Relaxed structures from a DFT study of CF adsorbed on bare Cu(111)

They can include metastable forms and reference structures, such as a clean host or a free molecule. Learned potentials proposed many of the starting structures, and made any amorphous part.

A slab (CCu64F), relaxed in rev-vdW-DF2 with the first 32 atoms held:
66
Lattice="10.204 0 0 -5.102 8.8369 0 0 0 23.3059" pbc="T T F"
Cu 0 1.473 5.066
Cu 2.551 1.473 5.066
Cu 5.102 1.473 5.066
Cu 7.653 1.473 5.066
Cu -1.276 3.682 5.066
Cu 1.276 3.682 5.066
Cu 3.826 3.682 5.066
Cu 6.378 3.682 5.066
Cu -2.551 5.891 5.066
Cu 0 5.891 5.066
Cu 2.551 5.891 5.066
Cu 5.102 5.891 5.066
Cu -3.826 8.1 5.066
Cu -1.276 8.1 5.066
Cu 1.276 8.1 5.066
Cu 3.826 8.1 5.066
Cu 1.276 0.737 7.15
Cu 3.826 0.737 7.15
Cu 6.378 0.737 7.15
Cu 8.928 0.737 7.15
Cu 0 2.946 7.15
Cu 2.551 2.946 7.15
Cu 5.102 2.946 7.15
Cu 7.653 2.946 7.15
Cu -1.276 5.155 7.15
Cu 1.276 5.155 7.15
Cu 3.826 5.155 7.15
Cu 6.378 5.155 7.15
Cu -2.551 7.364 7.15
Cu 0 7.364 7.15
Cu 2.552 7.364 7.15
Cu 5.102 7.364 7.15
Cu 2.539 0.007 9.235
Cu 5.075 0.009 9.22
Cu 7.607 0.015 9.235
Cu 10.173 0.02 9.211
Cu 1.242 2.226 9.211
Cu 3.798 2.221 9.215
Cu 6.349 2.225 9.22
Cu 8.9 2.225 9.206
Cu 2.516 4.439 9.217
Cu 5.071 4.436 9.222
Cu 7.625 4.435 9.22
Cu -0.036 4.45 9.235
Cu -1.296 6.646 9.22
Cu 3.791 6.648 9.217
Cu 6.352 6.646 9.215
Cu 1.237 6.65 9.216
Cu -0.039 1.496 11.283
Cu 2.502 1.505 11.277
Cu 5.065 1.518 11.274
Cu 7.627 1.512 11.275
Cu -1.322 3.684 11.275
Cu 1.239 3.691 11.277
Cu 3.786 3.705 11.281
Cu 6.333 3.708 11.28
Cu -2.608 5.901 11.273
Cu 2.52 5.909 11.274
Cu 5.062 5.915 11.281
Cu -3.879 8.128 11.277
Cu 3.8 8.127 11.277
Cu -0.055 5.853 11.358
Cu -1.35 8.144 11.368
Cu 1.281 8.167 11.358
C -0.014 7.372 12.532
F -0.023 7.376 13.858

A slab (CCu64F), relaxed in vdW-DF2 with the first 32 atoms held:
66
Lattice="10.6168 0 0 -5.3084 9.1944 0 0 0 24.2489" pbc="T T F"
Cu 0 1.533 5.271
Cu 2.655 1.533 5.271
Cu 5.308 1.533 5.271
Cu 7.963 1.533 5.271
Cu -1.327 3.831 5.271
Cu 1.327 3.831 5.271
Cu 3.981 3.831 5.271
Cu 6.636 3.831 5.271
Cu -2.655 6.13 5.271
Cu 0 6.13 5.271
Cu 2.655 6.13 5.271
Cu 5.308 6.13 5.271
Cu -3.981 8.428 5.271
Cu -1.327 8.428 5.271
Cu 1.327 8.428 5.271
Cu 3.981 8.428 5.271
Cu 1.327 0.766 7.439
Cu 3.981 0.766 7.439
Cu 6.636 0.766 7.439
Cu 9.289 0.766 7.439
Cu 0 3.065 7.439
Cu 2.655 3.065 7.439
Cu 5.308 3.065 7.439
Cu 7.963 3.065 7.439
Cu -1.327 5.363 7.439
Cu 1.327 5.363 7.439
Cu 3.981 5.363 7.439
Cu 6.636 5.363 7.439
Cu -2.655 7.662 7.439
Cu 0 7.662 7.439
Cu 2.655 7.662 7.439
Cu 5.308 7.662 7.439
Cu 5.293 0.001 9.599
Cu 7.918 0.01 9.617
Cu 10.594 0.015 9.575
Cu 1.303 2.311 9.575
Cu 3.961 2.308 9.579
Cu 6.617 2.311 9.588
Cu 9.274 2.307 9.569
Cu -0.031 4.631 9.617
Cu 2.622 4.618 9.585
Cu 5.285 4.61 9.586
Cu 7.943 4.606 9.588
Cu -1.335 6.908 9.599
Cu 1.291 6.917 9.59
Cu 3.948 6.913 9.585
Cu 6.617 6.908 9.579
Cu -2.645 9.189 9.617
Cu -0.021 1.545 11.743
Cu 2.621 1.554 11.736
Cu 5.284 1.598 11.72
Cu 7.962 1.583 11.728
Cu -1.371 3.806 11.728
Cu 1.306 3.821 11.739
Cu 3.946 3.852 11.74
Cu 6.594 3.856 11.738
Cu -2.723 6.119 11.718
Cu 2.634 6.141 11.724
Cu 5.273 6.15 11.74
Cu -4.016 8.447 11.736
Cu 3.98 8.451 11.739
Cu -0.085 6.006 11.882
Cu -1.394 8.467 11.882
Cu 1.392 8.563 11.882
C 0.069 7.622 12.965
F 0.043 7.636 14.326

A slab (CCu64F), relaxed in RPBE with the first 32 atoms held:
66
Lattice="10.3882 0 0 -5.1941 8.9965 0 0 0 23.7268" pbc="T T F"
Cu 0 1.5 5.158
Cu 2.598 1.5 5.158
Cu 5.194 1.5 5.158
Cu 7.792 1.5 5.158
Cu -1.299 3.749 5.158
Cu 1.299 3.749 5.158
Cu 3.895 3.749 5.158
Cu 6.493 3.749 5.158
Cu -2.598 5.998 5.158
Cu 0 5.998 5.158
Cu 2.598 5.998 5.158
Cu 5.194 5.998 5.158
Cu -3.895 8.247 5.158
Cu -1.299 8.247 5.158
Cu 1.299 8.247 5.158
Cu 3.895 8.247 5.158
Cu 1.299 0.75 7.279
Cu 3.895 0.75 7.279
Cu 6.493 0.75 7.279
Cu 9.089 0.75 7.279
Cu 0 2.999 7.279
Cu 2.598 2.999 7.279
Cu 5.194 2.999 7.279
Cu 7.792 2.999 7.279
Cu -1.299 5.248 7.279
Cu 1.299 5.248 7.279
Cu 3.895 5.248 7.279
Cu 6.493 5.248 7.279
Cu -2.598 7.497 7.279
Cu 0 7.497 7.279
Cu 2.598 7.497 7.279
Cu 5.194 7.497 7.279
Cu 2.587 0.006 9.403
Cu 5.166 0.01 9.384
Cu 7.741 0.015 9.403
Cu 10.356 0.021 9.375
Cu 1.264 2.267 9.375
Cu 3.866 2.262 9.378
Cu 6.463 2.266 9.383
Cu 9.06 2.265 9.37
Cu -0.038 4.534 9.403
Cu 2.561 4.52 9.381
Cu 5.162 4.516 9.385
Cu 7.762 4.515 9.383
Cu -1.32 6.766 9.384
Cu 1.258 6.771 9.379
Cu 3.859 6.768 9.381
Cu 6.467 6.766 9.378
Cu -0.041 1.524 11.478
Cu 2.547 1.531 11.472
Cu 5.157 1.549 11.469
Cu 7.764 1.539 11.47
Cu -1.346 3.752 11.47
Cu 1.259 3.759 11.473
Cu 3.853 3.772 11.476
Cu 6.446 3.776 11.476
Cu -2.658 6.006 11.468
Cu 2.565 6.016 11.469
Cu 5.152 6.023 11.476
Cu -3.948 8.275 11.472
Cu 3.867 8.275 11.473
Cu -0.059 5.967 11.57
Cu -1.364 8.285 11.58
Cu 1.296 8.313 11.57
C -0.01 7.503 12.747
F -0.019 7.507 14.087
